Crystal record: YGaCO (P63mc)

YGaCO was built from YAlCO (P63mc; itself a constructed crystal) by replacing Al by Ga.

Our DFT code relaxed the cell in r2SCAN, with our DFT code's soft PAW datasets, plane waves to 500 eV, Gaussian smearing of 0.02 eV. A copy was also relaxed with the hybrid HSE06 (our DFT code) and PBEsol (our DFT code).

Computing times, on virtual CPUs of a shared AMD EPYC server
Method | k-points | One run
r2SCAN (our DFT code) | 9×9×3 | 23 s on 1 CPU
PBEsol (our DFT code) | 9×9×3 | 16 s on 1 CPU
MS-B86bl (VASP) | 9×9×3 | not given
HSE06 (our DFT code) | 5×5×2 | 51 s on 1 CPU
RPA@r2SCAN (VASP) | n/a | not given
One run is the wall time to compute the 8-atom cell from scratch, at fixed geometry with those k-points, plus any analysis of its bands, orbitals and charges, which differs between methods. Semilocal runs correct the energies, forces and stresses of HSE06 (our DFT code) for a coarse k-mesh, and a single run's time leaves them out. The RPA's time for a cell covers about twenty starts of its program, on the primitive cell and several k-meshes, which count as one run.

The formation energy's elemental references include diamond-cubic C. The HSE06 k-mesh is coarse, which can put its gap about 0.05 eV off.

The crystal is hexagonal (P63mc). Its primitive cell in fractional coordinates:
a, b, c = 3.472, 3.472, 10.473 Å; α, β, γ = 90°, 90°, 120°
C 0.3333 0.6667 0.6484
C 0.6667 0.3333 0.1484
O 0 0 0.3982
O 0 0 0.8982
Ga 0 0 0.2148
Ga 0 0 0.7148
Y 0.3333 0.6667 0.9983
Y 0.6667 0.3333 0.4983

Y has 3 C at 2.55 and 3 O at 2.26 Å; Ga has 3 C at 2.12 and 1 O at 1.92 Å.

At 0 K, r2SCAN finds no imaginary vibration at the zone centre. The RPA's numerical error is about 5 meV per atom in a crystal with a clear gap and 15 in one without, or at times three times that, so it doesn't resolve smaller differences. In RPA@r2SCAN (VASP), at the r2SCAN geometry, this crystal's formation energy from the elements is −1.573 eV/atom.

Property | Method and value
Band gap (eV) | r2SCAN gives 1.95, HSE06 gives 2.49, PBEsol gives 1.64
Formation energy (eV/atom) | r2SCAN gives −1.549, HSE06 gives −1.452, PBEsol gives −1.389
Volume per atom (Å³) | r2SCAN gives 13.67, HSE06 gives 13.60, PBEsol gives 13.46
Mean static permittivity | r2SCAN gives 18.7, PBEsol gives 19.7
Bulk modulus (GPa) | HSE06 gives 160, PBEsol gives 157
Harmonic-mean electron mass (m_e) | r2SCAN gives 0.627, HSE06 gives 0.582, PBEsol gives 0.622

In r2SCAN the gap is indirect; the valence edge is mainly C p; the conduction edge is mainly Y d.